Relaxed structures from a DFT study of these cases:
- an O vacancy near the interface of amorphous Al2O3 on amorphous In3GaZn2O8
- an O vacancy with added F near the interface of amorphous Al2O3 on amorphous In3GaZn2O8

They can include metastable forms and reference structures, such as a clean host or a free molecule. Learned potentials proposed many of the starting structures, and made any amorphous part.

A periodic cell (Al52FGa10In30O157Zn20, charge +1), relaxed in r2SCAN:
270
Lattice="11 0 0 0 11 0 0 0 26.1985" pbc="T T T"
O 0.378 10.127 0.191
In 8.308 3.496 0.313
O 7.534 9.45 0.253
In 2.542 3.753 0.601
O 5.576 7.112 0.608
Zn 6.9 0.204 0.828
Zn 3.571 0.371 0.766
Ga 5.743 5.223 1.05
O 9.266 5.178 0.979
In 3.499 7.445 1.088
In 9.398 9.143 1.114
O 5.97 3.173 1.155
O 1.352 7.766 1.173
O 3.861 5.204 1.415
In 0.117 6.059 1.419
Zn 0.048 2.48 1.573
O 9.182 2.254 1.706
O 3.29 9.697 1.718
O 3.305 2.062 1.909
Zn 1.351 9.746 1.941
O 1.046 4.009 2.268
O 9.433 7.5 2.426
O 5.85 0.11 2.463
O 0.865 0.834 2.544
O 8.852 10.552 2.584
Zn 8.471 5.716 2.669
In 5.331 2.13 2.81
O 6.541 5.613 2.762
O 3.975 7.274 3.151
Zn 4.121 5.189 3.402
Ga 10.342 0.144 3.486
Ga 2.344 1.564 3.45
Zn 8.872 2.755 3.519
In 4.319 9.49 3.534
O 0.581 6.539 3.624
O 0.238 9.472 3.612
O 7.168 1.984 3.947
O 9.449 4.529 4.011
Ga 10.193 7.753 4.123
O 4.708 3.539 4.237
O 6.167 8.941 4.232
In 7.283 10.713 4.163
O 3.57 0.407 4.266
In 0.653 4.458 4.314
Zn 2.338 7.143 4.256
In 6.425 6.894 4.55
O 10.039 1.524 4.618
O 2.662 5.314 4.826
O 1.781 2.596 4.87
O 8.543 7.147 5.039
O 2.982 8.738 5.189
Zn 1.206 9.497 5.324
In 6.355 2.888 5.644
O 8.844 10.172 5.599
O 6.864 4.996 5.693
O 10.861 8.127 5.899
Zn 4.338 0.52 6.031
O 6.384 0.523 6.012
In 8.969 5.04 6.049
In 3.199 3.868 6.126
O 0.108 4.841 6.326
O 5.204 6.957 6.28
In 9.153 1.05 6.481
Zn 1.209 1.572 6.471
O 4.56 2.378 6.639
O 8.183 2.976 6.78
O 1.297 10.65 6.816
In 8.879 8.431 6.853
Zn 0.413 6.585 7.043
In 3.903 8.283 7.083
Zn 5.88 5.489 7.316
O 10.677 1.813 7.568
O 4.328 10.335 7.616
O 2.147 2.855 7.686
O 9.383 6.467 7.662
O 1.804 7.789 7.844
O 7.181 8.799 8.026
In 6.443 10.812 8.032
O 4.205 4.727 8.089
Ga 0.927 9.493 8.162
O 8.367 0.586 8.431
In 4.008 2.583 8.705
O 10.183 9.198 8.789
In 7.82 2.801 8.872
O 6.868 4.857 8.942
O 5.965 1.746 8.965
In 0.412 3.03 9.005
O 4.369 8.051 9.208
Zn 8.681 5.637 9.254
O 9.53 3.901 9.7
Zn 2.335 7.55 9.774
O 1.787 9.725 9.793
In 3.907 10.145 9.8
In 6.561 8.165 9.901
O 3.248 1.141 10.044
In 4.885 5.239 10.039
In 9.3 0.116 10.209
Ga 10.183 8.079 10.321
O 6.019 10.188 10.284
O 1.844 3.665 10.362
O 8.53 7.219 10.439
O 10.839 1.456 10.473
O 0.578 6.935 10.559
Zn 1.464 0.466 10.675
O 4.649 3.306 10.744
O 8.015 1.762 10.907
Zn 6.043 1.865 10.98
O 3.242 6.32 11.019
O 6.033 6.543 11.201
O 9.903 9.52 11.546
Ga 3.031 2.684 11.557
In 1.494 5.284 11.655
In 9.421 3.033 11.808
O 3.644 9.485 11.931
Zn 7.888 6.356 12.161
In 4.477 7.478 12.334
O 2.096 1.262 12.36
Zn 5.477 10.378 12.375
O 5.293 1.248 12.647
O 10.873 4.345 12.552
O 7.934 4.467 12.557
O 2.876 4.072 12.801
O 6.164 8.664 12.762
O 10.005 1.501 13.315
Ga 9.919 8.879 13.311
O 8.617 7.566 13.525
Ga 0.823 1.373 13.64
In 2.414 9.415 13.614
O 0.597 8.185 13.72
O 3.33 7.504 14.002
F 5.638 3.785 14.162
Ga 6.005 1.635 14.268
Al 0.047 4.221 14.288
Al 7.635 4.159 14.263
Zn 3.566 4.443 14.444
O 7.658 2.401 14.545
In 7.106 8.689 14.587
O 1.21 10.835 14.561
O 6.42 10.721 14.728
O 0.902 2.782 14.796
O 1.209 5.43 14.769
O 9.385 9.9 14.804
O 9.428 4.521 14.953
Al 0.771 7.091 15.11
In 9.146 1.065 15.246
O 7.207 5.592 15.317
O 3.112 9.437 15.661
O 3.994 5.775 15.831
Al 8.904 5.954 15.923
O 10.16 7.238 15.888
Al 3.646 7.677 15.856
O 5.608 7.692 15.893
O 5.229 1.611 15.998
O 2.935 3.544 16.274
Al 9.724 8.956 16.327
Al 1.813 10.485 16.262
Al 6.155 0.125 16.44
Al 5.711 5.855 16.361
O 1.936 7.11 16.406
Al 1.173 2.606 16.588
Al 2.165 5.252 16.561
O 8.021 8.492 16.6
O 10.33 2.039 16.747
O 7.866 0.382 16.868
O 2.034 1.105 16.866
O 0.259 9.7 16.936
Al 4.458 2.901 16.983
O 0.523 4.277 17.107
O 5.674 4.196 17.203
O 5.471 9.84 17.394
Al 9.733 3.566 17.474
O 8.833 5.138 17.489
Al 6.484 8.258 17.484
O 7.984 2.88 17.874
O 6.595 6.409 17.933
O 3.931 7.751 17.869
Al 7.213 4.464 18.099
O 2.567 10.22 18.201
O 2.473 5.308 18.341
Al 7.908 1.233 18.411
Al 4.078 9.402 18.372
O 4.141 2.038 18.465
Al 2.492 1.096 18.719
Al 0.809 9.603 18.679
O 1.376 2.557 18.759
Al 2.688 6.956 18.858
Al 1.085 4.38 19.062
O 6.422 0.599 19.161
O 1.308 7.989 19.173
O 6.796 8.55 19.237
O 10.132 3.481 19.261
O 10.128 9.092 19.286
O 9.305 0.882 19.43
O 0.001 5.737 19.495
O 0.78 0.206 19.557
Al 10.857 1.848 19.564
Al 7.187 6.82 19.679
O 7.461 4.763 19.86
Al 10.645 7.435 19.928
Al 5.021 1.546 19.958
Al 9.394 5.046 20.026
O 8.893 6.821 20.045
O 4.507 9.377 20.15
Al 6.352 9.984 20.313
Al 9.454 10.338 20.296
O 3.32 0.863 20.404
O 3.419 6.777 20.472
O 1.852 4.286 20.839
O 5.875 2.848 20.929
O 5.907 6.409 20.859
O 7.943 10.201 21.095
O 0.433 1.908 21.282
Al 6.085 4.66 21.296
Al 4.787 7.768 21.265
O 5.537 0.374 21.403
Al 0.934 0.193 21.484
Al 3.76 10.47 21.508
Al 2.931 5.5 21.571
O 0.112 7.438 21.645
O 2.047 9.82 21.556
O 9.743 4.683 21.731
O 10.394 10.404 21.76
O 6.136 8.781 21.955
Al 1.392 3.101 22.069
O 4.342 4.582 22.171
Al 6.417 1.712 22.258
Al 1.679 8.152 22.39
Al 0.126 5.769 22.56
O 3.612 8.268 22.567
O 8.112 2.155 22.678
O 1.909 6.313 22.747
Al 7.541 9.501 22.667
O 7.139 4.787 22.806
Al 8.699 3.885 22.91
O 2.78 2.404 22.966
O 0.686 4.072 23.296
O 3.946 10.893 23.324
O 0.999 0.427 23.446
Al 4.125 3.423 23.504
O 8.976 8.856 23.481
Al 10.445 9.973 23.454
O 7.019 10.987 23.633
O 5.563 2.382 23.675
Al 2.633 0.886 23.889
O 0.741 8.796 23.874
O 10.114 5.951 23.993
O 5 6.393 24.067
Al 8.351 1.233 24.228
Al 6.547 5.713 24.228
Al 4.118 7.852 24.194
Al 5.369 10.74 24.379
O 9.281 3.481 24.548
Al 9.285 7.371 24.485
O 9.792 0.283 24.568
O 7.569 7.059 24.832
O 5.366 9.034 24.812
Al 10.978 4.077 24.898
Al 0.482 0.7 25.349
O 3.996 3.397 25.282
O 2.805 8.03 25.341
O 2.31 0.76 25.573
Al 5.665 2.583 25.596
O 6.573 4.551 25.564
Al 1.014 8.441 25.643
O 7.431 1.746 25.651
O 5.159 0.741 25.831
O 0.36 2.447 25.805
Al 6.546 8.16 25.818
O 10.242 7.846 25.876
O 1.047 5.027 25.968

A periodic cell (Al52FGa10In30O157Zn20, net moment 1 μB), relaxed in r2SCAN:
270
Lattice="11 0 0 0 11 0 0 0 26.1985" pbc="T T T"
O 7.549 9.482 0.234
O 0.347 10.071 0.198
In 8.223 3.528 0.423
In 2.558 3.738 0.648
O 5.533 7.162 0.602
Zn 3.62 0.335 0.782
Zn 6.976 0.252 0.824
O 9.233 5.19 0.99
Ga 5.725 5.274 1.043
O 5.982 3.19 1.145
In 3.46 7.453 1.102
In 9.401 9.11 1.085
O 1.311 7.732 1.153
O 3.852 5.216 1.411
In 0.1 6.019 1.435
Zn 0.044 2.416 1.634
O 9.176 2.24 1.71
O 3.275 9.666 1.728
O 3.291 2.035 1.906
Zn 1.34 9.723 1.957
O 1.036 3.975 2.269
O 5.85 0.117 2.409
O 9.441 7.491 2.403
O 0.859 0.785 2.56
O 8.847 10.536 2.553
O 6.53 5.628 2.737
Zn 8.461 5.731 2.704
In 5.329 2.122 2.793
O 3.935 7.254 3.16
Zn 4.119 5.187 3.418
Ga 10.315 0.092 3.514
Ga 2.336 1.537 3.466
Zn 8.867 2.732 3.538
O 0.562 6.504 3.613
O 0.229 9.434 3.616
In 4.282 9.45 3.565
O 7.159 1.968 3.934
O 9.438 4.511 4.004
Ga 10.187 7.73 4.117
In 7.256 10.701 4.139
O 4.704 3.525 4.203
O 6.158 8.918 4.185
O 3.555 0.372 4.258
In 0.641 4.425 4.323
Zn 2.306 7.116 4.285
O 10.052 1.514 4.605
In 6.409 6.881 4.56
O 2.643 5.285 4.818
O 1.772 2.573 4.883
O 8.535 7.126 5.005
O 2.943 8.715 5.204
Zn 1.175 9.485 5.351
O 8.852 10.165 5.545
In 6.316 2.874 5.626
O 6.843 4.988 5.679
O 10.845 8.094 5.895
Zn 4.3 0.503 6.034
O 6.335 0.489 5.977
In 8.948 5.003 6.053
In 3.152 3.888 6.181
O 0.093 4.821 6.321
O 5.153 6.927 6.259
In 9.157 1.04 6.465
Zn 1.184 1.572 6.507
O 4.518 2.369 6.617
O 8.149 2.952 6.74
In 8.865 8.415 6.828
O 1.223 10.64 6.84
Zn 0.375 6.556 7.067
In 3.86 8.239 7.103
Zn 5.857 5.48 7.314
O 10.639 1.866 7.569
O 4.287 10.3 7.607
O 2.116 2.842 7.72
O 9.35 6.441 7.652
O 1.762 7.753 7.871
O 7.146 8.765 7.968
In 6.41 10.777 7.999
O 4.167 4.714 8.074
Ga 0.897 9.462 8.185
O 8.334 0.559 8.377
In 3.99 2.555 8.697
In 7.778 2.768 8.832
O 10.145 9.164 8.794
O 5.933 1.704 8.941
O 6.821 4.834 8.929
In 0.387 3.03 9.065
Zn 8.643 5.598 9.246
O 4.34 8 9.211
O 9.457 3.851 9.679
Zn 2.268 7.494 9.809
In 6.538 8.108 9.846
O 1.758 9.686 9.814
In 3.875 10.113 9.787
O 3.218 1.113 10.028
In 4.819 5.238 10.04
In 9.27 0.05 10.146
Ga 10.148 8.038 10.337
O 6 10.136 10.253
O 1.831 3.715 10.396
O 8.496 7.178 10.43
O 10.797 1.402 10.456
O 0.532 6.899 10.628
Zn 1.434 0.442 10.671
O 4.631 3.282 10.722
O 7.955 1.668 10.882
Zn 6 1.85 10.965
O 3.202 6.308 11.067
O 6.006 6.518 11.208
Ga 2.995 2.692 11.533
O 9.855 9.495 11.532
In 9.318 2.925 11.78
In 1.457 5.294 11.832
O 3.654 9.496 11.931
Zn 7.857 6.34 12.159
O 2.085 1.254 12.341
In 4.466 7.485 12.322
Zn 5.519 10.35 12.288
O 10.844 4.064 12.435
O 7.918 4.45 12.582
O 5.33 1.204 12.666
O 2.944 4.033 12.823
O 6.168 8.651 12.786
Ga 9.906 8.905 13.293
O 10.005 1.444 13.356
O 8.638 7.546 13.534
Ga 0.828 1.423 13.625
In 2.451 9.491 13.63
O 0.618 8.36 13.734
O 3.353 7.545 14.013
O 0.999 5.617 14.094
F 5.67 3.804 14.213
Al 10.981 4.214 14.161
Ga 6.051 1.546 14.284
Al 7.615 4.141 14.28
Zn 3.653 4.419 14.44
O 7.668 2.38 14.566
In 7.123 8.672 14.591
O 1.289 10.936 14.604
O 0.952 2.872 14.752
O 9.383 9.896 14.814
O 6.463 10.696 14.8
O 9.433 4.496 14.981
Al 0.776 7.085 14.954
In 9.174 1.048 15.264
O 7.232 5.602 15.328
O 3.078 9.406 15.721
O 10.21 7.24 15.842
Al 3.636 7.654 15.841
O 4.041 5.757 15.852
Al 8.934 5.984 15.894
O 5.62 7.692 15.924
O 5.278 1.59 16.031
O 3.008 3.542 16.286
O 1.924 6.918 16.259
Al 9.768 8.942 16.306
Al 1.827 10.525 16.286
Al 5.753 5.866 16.371
Al 6.209 0.12 16.507
Al 1.214 2.644 16.522
O 8.068 8.456 16.609
O 10.392 2.084 16.718
Al 2.335 5.215 16.709
O 7.927 0.379 16.907
O 2.056 1.15 16.898
O 0.276 9.723 16.947
Al 4.53 2.887 16.998
O 0.64 4.334 17.03
O 5.718 4.201 17.213
Al 9.78 3.613 17.408
O 5.492 9.82 17.418
O 8.879 5.185 17.483
Al 6.53 8.257 17.491
O 8.038 2.916 17.841
O 3.858 7.743 17.867
O 6.613 6.415 17.95
Al 7.259 4.492 18.094
O 2.583 10.262 18.224
Al 7.941 1.282 18.418
Al 4.07 9.396 18.357
O 4.172 2.074 18.495
O 2.541 5.312 18.457
Al 2.52 1.145 18.739
Al 0.823 9.644 18.689
O 1.421 2.607 18.813
Al 2.695 6.976 18.954
O 6.437 0.641 19.121
Al 1.099 4.399 19.113
O 10.193 3.53 19.195
O 1.317 8.023 19.169
O 6.815 8.555 19.245
O 10.144 9.13 19.297
O 9.327 0.941 19.445
O 0.026 5.787 19.447
O 0.788 0.245 19.563
Al 10.885 1.891 19.565
Al 7.198 6.828 19.698
O 7.492 4.783 19.856
Al 10.65 7.47 19.92
Al 5.054 1.579 19.988
Al 9.422 5.073 19.972
O 8.91 6.842 20.042
O 4.51 9.381 20.141
Al 6.354 10.005 20.291
Al 9.466 10.384 20.292
O 3.327 0.904 20.424
O 3.406 6.809 20.557
O 1.813 4.346 20.916
O 5.905 6.415 20.863
O 5.916 2.86 20.97
O 7.945 10.242 21.067
O 0.431 1.937 21.294
Al 6.114 4.663 21.322
Al 4.804 7.788 21.306
O 5.558 0.392 21.368
Al 0.942 0.222 21.491
O 2.05 9.841 21.542
Al 3.769 10.497 21.493
O 9.827 4.661 21.641
O 0.13 7.453 21.634
Al 2.924 5.527 21.657
O 10.395 10.439 21.761
O 6.149 8.81 21.956
Al 1.356 3.129 22.113
O 4.343 4.593 22.196
Al 6.501 1.692 22.318
Al 1.676 8.184 22.399
Al 0.091 5.784 22.544
O 3.603 8.309 22.585
O 8.16 2.312 22.696
Al 7.525 9.6 22.66
O 7.162 4.88 22.824
O 1.869 6.333 22.819
O 2.75 2.443 23.011
Al 8.8 4.125 22.986
O 3.966 10.938 23.293
O 1.015 0.446 23.437
O 0.619 4.078 23.352
Al 4.13 3.427 23.518
O 8.943 8.916 23.475
Al 10.415 10.011 23.452
O 6.988 0.099 23.552
O 5.571 2.411 23.683
O 9.776 5.902 23.77
Al 2.646 0.891 23.893
O 0.717 8.827 23.863
O 4.96 6.438 24.048
Al 6.51 5.772 24.234
Al 4.104 7.909 24.215
Al 8.559 1.557 24.277
Al 9.199 7.393 24.427
Al 5.388 10.803 24.358
O 9.821 0.343 24.574
O 9.325 3.371 24.607
O 7.504 7.126 24.841
O 5.348 9.098 24.815
Al 0.051 3.862 24.987
O 3.988 3.397 25.297
O 2.776 8.042 25.342
Al 0.527 0.613 25.372
O 2.344 0.633 25.567
O 7.446 1.792 25.65
Al 5.665 2.586 25.59
O 6.558 4.61 25.566
Al 0.985 8.411 25.628
O 5.169 0.772 25.825
O 10.226 7.784 25.793
Al 6.511 8.224 25.837
O 0.442 2.338 25.866
O 1.007 4.966 25.973

A periodic cell (Al52FGa10In30O157Zn20, charge +1), relaxed in r2SCAN:
270
Lattice="11 0 0 0 11 0 0 0 26.1985" pbc="T T T"
O 0.367 10.131 0.196
In 8.301 3.497 0.315
O 7.53 9.45 0.258
In 2.534 3.761 0.6
O 5.573 7.112 0.608
Zn 6.894 0.206 0.829
Zn 3.561 0.38 0.766
O 9.262 5.18 0.979
Ga 5.738 5.225 1.051
In 3.497 7.451 1.094
In 9.397 9.152 1.115
O 5.963 3.176 1.158
O 1.351 7.774 1.181
O 3.856 5.21 1.416
In 0.113 6.067 1.422
Zn 0.042 2.491 1.574
O 9.178 2.26 1.71
O 3.286 9.706 1.721
O 3.3 2.072 1.906
Zn 1.347 9.753 1.944
O 1.04 4.02 2.272
O 9.431 7.506 2.427
O 5.849 0.117 2.466
O 0.862 0.841 2.544
O 8.85 10.56 2.584
Zn 8.467 5.724 2.667
In 5.324 2.135 2.816
O 6.538 5.619 2.762
O 3.982 7.282 3.155
Ga 2.341 1.573 3.446
Zn 4.119 5.198 3.401
Ga 10.338 0.154 3.488
Zn 8.871 2.77 3.519
In 4.322 9.505 3.532
O 0.582 6.551 3.629
O 0.235 9.482 3.615
O 7.166 1.999 3.944
O 9.449 4.543 4.014
Ga 10.193 7.764 4.122
O 4.706 3.551 4.24
O 6.167 8.954 4.237
In 7.284 10.726 4.16
O 3.582 0.429 4.261
In 0.652 4.472 4.318
Zn 2.342 7.155 4.257
In 6.421 6.907 4.546
O 10.039 1.54 4.615
O 2.662 5.327 4.827
O 1.781 2.608 4.863
O 8.541 7.162 5.038
O 2.987 8.754 5.183
Zn 1.206 9.505 5.326
In 6.361 2.903 5.645
O 8.852 10.187 5.588
O 6.864 5.011 5.689
O 10.86 8.14 5.899
Zn 4.344 0.537 6.03
O 6.397 0.542 6.012
In 8.969 5.061 6.05
In 3.208 3.873 6.114
O 0.107 4.856 6.333
O 5.21 6.979 6.286
In 9.145 1.067 6.473
Zn 1.214 1.577 6.457
O 4.569 2.392 6.644
O 8.192 2.998 6.781
In 8.88 8.45 6.843
O 1.331 10.661 6.812
Zn 0.416 6.605 7.044
In 3.913 8.313 7.08
Zn 5.881 5.503 7.312
O 10.686 1.789 7.564
O 4.337 10.356 7.614
O 2.148 2.864 7.668
O 9.388 6.492 7.663
O 1.812 7.82 7.838
O 7.193 8.827 8.026
In 6.445 10.836 8.035
O 4.208 4.742 8.087
Ga 0.946 9.529 8.172
O 8.368 0.607 8.426
In 4 2.603 8.709
O 10.196 9.244 8.796
In 7.825 2.818 8.874
O 6.879 4.87 8.933
O 5.966 1.772 8.963
In 0.412 3.034 8.981
O 4.386 8.091 9.215
Zn 8.688 5.652 9.251
O 9.545 3.917 9.689
Zn 2.353 7.586 9.755
O 1.806 9.748 9.808
In 3.93 10.172 9.815
In 6.583 8.202 9.904
O 3.269 1.151 10.042
In 4.901 5.252 10.03
In 9.32 0.129 10.195
O 1.865 3.666 10.324
Ga 10.186 8.11 10.313
O 6.029 10.22 10.299
O 8.542 7.242 10.432
O 10.853 1.472 10.467
O 0.579 6.961 10.52
Zn 1.492 0.511 10.684
O 4.658 3.327 10.753
O 8.025 1.767 10.898
Zn 6.044 1.843 10.968
O 3.246 6.346 10.988
O 6.055 6.558 11.178
Ga 3.052 2.748 11.587
In 1.451 5.299 11.555
O 9.93 9.533 11.556
In 9.435 3.025 11.806
O 3.64 9.495 11.977
Zn 7.91 6.366 12.151
In 4.499 7.515 12.273
O 2.115 1.333 12.363
O 10.889 4.341 12.535
O 7.967 4.481 12.531
Zn 5.481 10.411 12.488
O 5.282 1.289 12.645
O 2.845 4.182 12.769
O 6.173 8.672 12.751
O 10.027 1.49 13.307
Ga 9.924 8.889 13.318
O 8.621 7.581 13.518
In 2.386 9.338 13.613
Ga 0.847 1.378 13.652
O 0.591 8.147 13.754
O 3.374 7.336 13.989
F 5.736 3.818 14.1
Al 7.627 4.169 14.232
Zn 3.374 5.157 14.2
Ga 5.981 1.75 14.254
Al 0.061 4.215 14.272
O 7.683 2.406 14.532
O 1.23 10.816 14.536
In 7.104 8.684 14.589
O 6.374 10.711 14.678
O 0.891 2.78 14.812
O 1.224 5.43 14.77
O 9.391 9.903 14.81
O 9.442 4.535 14.929
In 9.155 1.077 15.243
Al 0.738 7.072 15.169
O 7.215 5.6 15.312
O 3.085 9.373 15.624
O 3.984 5.767 15.909
Al 8.902 5.923 15.932
O 10.132 7.23 15.921
Al 3.649 7.655 15.927
O 5.597 7.679 15.897
O 5.209 1.629 15.966
Al 1.808 10.464 16.248
Al 9.705 8.959 16.338
Al 6.123 0.128 16.384
O 2.862 3.526 16.402
Al 5.726 5.834 16.367
O 1.93 7.077 16.435
Al 1.192 2.614 16.608
Al 2.17 5.199 16.631
O 8.001 8.518 16.601
O 7.83 0.386 16.837
O 10.326 2.03 16.762
O 2.008 1.077 16.864
O 0.258 9.678 16.927
Al 4.421 2.909 16.965
O 0.492 4.285 17.135
O 5.675 4.18 17.201
O 5.449 9.849 17.372
Al 9.729 3.549 17.497
O 8.814 5.112 17.494
Al 6.471 8.263 17.482
O 7.979 2.857 17.897
O 6.588 6.409 17.933
O 3.921 7.758 17.89
Al 7.204 4.433 18.112
O 2.564 10.201 18.186
Al 7.893 1.203 18.399
O 4.15 2.002 18.446
O 2.454 5.312 18.401
Al 4.084 9.411 18.394
Al 2.49 1.088 18.708
Al 0.801 9.595 18.674
O 1.366 2.545 18.768
Al 2.676 6.962 18.886
Al 1.06 4.37 19.088
O 6.423 0.574 19.18
O 1.294 7.988 19.189
O 6.777 8.551 19.235
O 10.125 3.471 19.285
O 10.113 9.082 19.275
O 9.298 0.859 19.416
O 10.978 5.733 19.512
O 0.777 0.19 19.556
Al 10.848 1.831 19.563
Al 7.17 6.818 19.676
O 7.448 4.755 19.867
Al 10.629 7.431 19.939
Al 5.017 1.532 19.95
Al 9.376 5.043 20.041
O 8.873 6.82 20.055
O 4.502 9.374 20.165
Al 6.349 9.98 20.327
Al 9.445 10.324 20.297
O 3.316 0.853 20.397
O 3.408 6.783 20.496
O 5.861 2.842 20.926
O 1.83 4.281 20.858
O 5.894 6.404 20.858
O 7.94 10.19 21.107
O 0.423 1.894 21.284
Al 6.071 4.655 21.297
Al 4.781 7.763 21.284
O 5.527 0.368 21.415
Al 0.927 0.182 21.48
Al 3.754 10.47 21.517
Al 2.917 5.493 21.581
O 2.044 9.816 21.564
O 9.727 4.685 21.746
O 0.102 7.434 21.654
O 10.39 10.389 21.758
O 6.135 8.771 21.966
Al 1.374 3.089 22.079
O 4.33 4.575 22.174
Al 6.404 1.713 22.256
Al 1.673 8.147 22.398
Al 0.12 5.763 22.566
O 3.605 8.271 22.58
O 8.099 2.147 22.683
Al 7.539 9.492 22.679
O 7.124 4.781 22.808
O 1.901 6.31 22.758
Al 8.682 3.876 22.915
O 2.768 2.395 22.97
O 0.674 4.065 23.303
O 3.935 10.891 23.334
O 0.984 0.419 23.451
Al 4.113 3.415 23.506
O 8.978 8.853 23.492
Al 10.445 9.976 23.458
O 7.013 10.976 23.644
O 5.553 2.377 23.677
Al 2.618 0.879 23.895
O 0.738 8.794 23.881
O 10.123 5.947 24.012
O 4.996 6.395 24.065
Al 8.335 1.222 24.232
Al 6.54 5.712 24.229
Al 4.114 7.853 24.204
Al 5.36 10.739 24.384
Al 9.287 7.368 24.493
O 9.782 0.283 24.573
O 9.266 3.49 24.553
O 7.567 7.056 24.834
O 5.361 9.034 24.82
Al 10.96 4.099 24.902
O 3.988 3.398 25.284
Al 0.467 0.709 25.356
O 2.801 8.031 25.35
O 2.295 0.766 25.578
Al 5.657 2.585 25.599
O 6.565 4.551 25.566
Al 1.01 8.443 25.65
O 7.421 1.746 25.655
O 5.15 0.742 25.835
O 0.344 2.457 25.807
Al 6.545 8.16 25.821
O 10.24 7.844 25.886
O 1.042 5.036 25.972
